Relaxed surfaces of ZrTh2O6 (P-3m1)

Miller indices refer to the conventional cell with roughly a = 3.8 Å, c = 9.3 Å. A slab's termination, or an adsorbate's site, needn't be the most stable one. Unless it was free, the lattice is the bulk crystal's, which may come from another functional.

A (0001) slab (6 O, 2 Th and 1 Zr atoms), relaxed in r2SCAN with the first 5 atoms held:
9
Lattice="3.8799 0 0 -1.9399 3.3601 0 0 0 23.2386" pbc="T T F"
O 0 2.24 6.617
Th 1.94 1.12 7.413
O 0 0 8.257
O 1.94 1.12 9.758
Zr 0 0 10.369
O 0 2.24 10.996
O 0 0 12.484
Th 0 2.24 13.334
O 1.94 1.12 14.13

A (0001) slab with F added as an adsorbate (1 F, 18 O, 6 Th and 3 Zr atoms, net moment 1 μB), relaxed in r2SCAN with the first 15 atoms held:
28
Lattice="0 6.7201 0 -5.8198 3.3601 0 0 0 23.2386" pbc="T T F"
O -3.88 2.24 6.617
O 0 2.24 6.617
O -1.94 5.6 6.617
Th -1.94 1.12 7.413
Th -3.88 4.48 7.413
Th 0 4.48 7.413
O 0 0 8.257
O -1.94 3.36 8.257
O -3.88 6.72 8.257
O -1.94 1.12 9.758
O -3.88 4.48 9.758
O 0 4.48 9.758
Zr 0 0 10.369
Zr -1.94 3.36 10.369
Zr -3.88 6.72 10.369
O -0.004 2.242 10.969
O -1.94 5.6 10.969
O -3.88 8.955 10.968
O -5.816 3.362 12.402
O -1.949 3.356 12.457
O -3.888 6.715 12.457
Th -0.009 2.174 13.409
Th -1.879 5.635 13.392
Th -3.941 8.985 13.409
O -0.011 4.317 14.072
O -3.721 4.572 14.077
O -2.086 7.912 14.073
F -5.761 3.393 14.893

A (0001) slab with F added as an adsorbate (1 F, 18 O, 6 Th and 3 Zr atoms, net moment 1 μB), relaxed in r2SCAN with the first 15 atoms held:
28
Lattice="0 6.7201 0 -5.8198 3.3601 0 0 0 23.2386" pbc="T T F"
O -3.88 2.24 6.617
O 0 2.24 6.617
O -1.94 5.6 6.617
Th -1.94 1.12 7.413
Th -3.88 4.48 7.413
Th 0 4.48 7.413
O 0 0 8.257
O -1.94 3.36 8.257
O -3.88 6.72 8.257
O -1.94 1.12 9.758
O -3.88 4.48 9.758
O 0 4.48 9.758
Zr 0 0 10.369
Zr -1.94 3.36 10.369
Zr -3.88 6.72 10.369
O -1.941 5.6 10.769
O -3.879 2.241 10.971
O -5.818 5.6 10.971
O -1.938 3.505 12.442
O -3.754 6.65 12.442
O -0.123 6.649 12.444
Th -3.88 2.241 13.307
Th -5.819 5.6 13.307
Th -1.938 5.601 13.81
O -1.939 1.251 14.091
O -3.991 4.416 14.087
O -5.706 7.776 14.091
F -1.945 5.598 15.914

A (0001) slab (18 O, 6 Th and 3 Zr atoms), relaxed in r2SCAN with the first 15 atoms held:
27
Lattice="0 6.7201 0 -5.8198 3.3601 0 0 0 23.2386" pbc="T T F"
O -3.88 2.24 6.617
O 0 2.24 6.617
O -1.94 5.6 6.617
Th -1.94 1.12 7.413
Th -3.88 4.48 7.413
Th 0 4.48 7.413
O 0 0 8.257
O -1.94 3.36 8.257
O -3.88 6.72 8.257
O -1.94 1.12 9.758
O -3.88 4.48 9.758
O 0 4.48 9.758
Zr 0 0 10.369
Zr -1.94 3.36 10.369
Zr -3.88 6.72 10.369
O -3.88 2.24 10.995
O 0 2.24 10.995
O -1.94 5.6 10.994
O 0 0 12.484
O -1.941 3.359 12.483
O -3.882 6.72 12.483
Th -0.001 2.24 13.333
Th -1.941 5.6 13.334
Th -3.881 8.96 13.333
O -3.879 4.481 14.129
O -0.003 4.481 14.129
O -1.94 7.837 14.129
